Relaxed crystal structures

Mn3Al2B (P4132), relaxed in r2SCAN:
{"group": "P4_132", "cell": {"a": 6.613}, "sites": [["Mn", "12d", 0.125, 0.1936, 0.4436], ["Al", "8c", 0.0537, 0.0537, 0.0537], ["B", "4a", 0.375, 0.375, 0.375]]}

YMn3AlB (Amm2), relaxed in r2SCAN:
{"group": "Amm2", "cell": {"a": 7.197, "b": 9.362, "c": 5.387}, "sites": [["Y", "2a", 0, 0, 0], ["Y", "2b", 0.5, 0, 0.0386], ["Mn", "4c", 0.2927, 0, 0.5163], ["Mn", "8f", 0.2914, 0.2439, 0.7417], ["Al", "4d", 0, 0.1651, 0.4926], ["B", "4e", 0.5, 0.1672, 0.4727]]}

Sc2Mn3Al2B3 (C2/m), relaxed in r2SCAN:
{"group": "C2/m", "cell": {"a": 9.064, "b": 5.387, "c": 11.532, "beta": 109.32}, "sites": [["Sc", "4i", 0.0669, 0, 0.1629], ["Sc", "4i", 0.4058, 0, 0.1668], ["Mn", "4i", 0.1005, 0, 0.4252], ["Mn", "8j", 0.1815, 0.2475, 0.643], ["Al", "4i", 0.2722, 0, 0.8588], ["Al", "4i", 0.4047, 0, 0.5754], ["B", "4g", 0, 0.3319, 0], ["B", "8j", 0.1657, 0.1651, 0.9974]]}

Ca2Mn3Ni3Al2B2 (P6mm), relaxed in r2SCAN:
{"group": "P6mm", "cell": {"a": 5.357, "c": 6.846}, "sites": [["Ca", "1a", 0, 0, 0], ["Ca", "1a", 0, 0, 0.5214], ["Al", "2b", "1/3", "2/3", -0.0203], ["B", "2b", "1/3", "2/3", 0.5145], ["Mn", "3c", 0.5, 0, 0.2954], ["Ni", "3c", 0.5, 0, 0.6974]]}

Mn3AlB (P63/mmc), relaxed in r2SCAN:
{"group": "P6_3/mmc", "cell": {"a": 5.676, "c": 4.444}, "sites": [["B", "2a", 0, 0, 0], ["Al", "2d", "1/3", "2/3", 0.75], ["Mn", "6h", 0.1774, 0.3548, 0.25]]}

Sc2MnAlB2 (Cm), relaxed in r2SCAN:
{"group": "Cm", "cell": {"a": 5.391, "b": 9.314, "c": 10.467, "beta": 90.27}, "sites": [["Sc", "2a", 0, 0, 0], ["Sc", "2a", 0.0014, 0, 0.3345], ["Sc", "4b", 0.0018, 0.3337, 0.0007], ["Sc", "4b", 0.0058, 0.3337, 0.3331], ["Mn", "2a", 0.3314, 0, 0.5675], ["Mn", "4b", 0.3589, 0.3408, 0.5661], ["Al", "2a", 0.6648, 0, 0.7678], ["Al", "4b", 0.1768, 0.1705, 0.7689], ["B", "2a", 0.3356, 0, 0.166], ["B", "2a", 0.6691, 0, 0.1652], ["B", "4b", 0.1696, 0.1666, 0.1656], ["B", "4b", 0.3364, 0.333, 0.1653]]}

Y2Mn3Ru3Al2B2 (Cm), relaxed in r2SCAN:
{"group": "Cm", "cell": {"a": 5.497, "b": 9.459, "c": 7.051, "beta": 90.26}, "sites": [["Y", "2a", 0, 0, 0], ["Y", "2a", 0.0462, 0, 0.5305], ["Mn", "2a", 0.5173, 0, 0.2068], ["Mn", "4b", 0.2942, 0.243, 0.2098], ["Ru", "2a", 0.5263, 0, 0.7951], ["Ru", "4b", 0.2967, 0.2433, 0.7951], ["Al", "4b", 0.0544, 0.3341, 0.5074], ["B", "4b", 0.0623, 0.3322, 0.9946]]}

Y2Re3Mn3Al2B2 (Cm), relaxed in r2SCAN:
{"group": "Cm", "cell": {"a": 5.414, "b": 9.328, "c": 7.352, "beta": 90.24}, "sites": [["Y", "2a", 0, 0, 0], ["Y", "2a", 0.0227, 0, 0.4791], ["Re", "2a", 0.5075, 0, 0.2571], ["Re", "4b", 0.2437, 0.2542, 0.256], ["Mn", "2a", 0.5168, 0, 0.6776], ["Mn", "4b", 0.2445, 0.2558, 0.6792], ["Al", "4b", 0.4909, 0.1662, 0.9633], ["B", "4b", 0.4812, 0.1687, 0.4734]]}
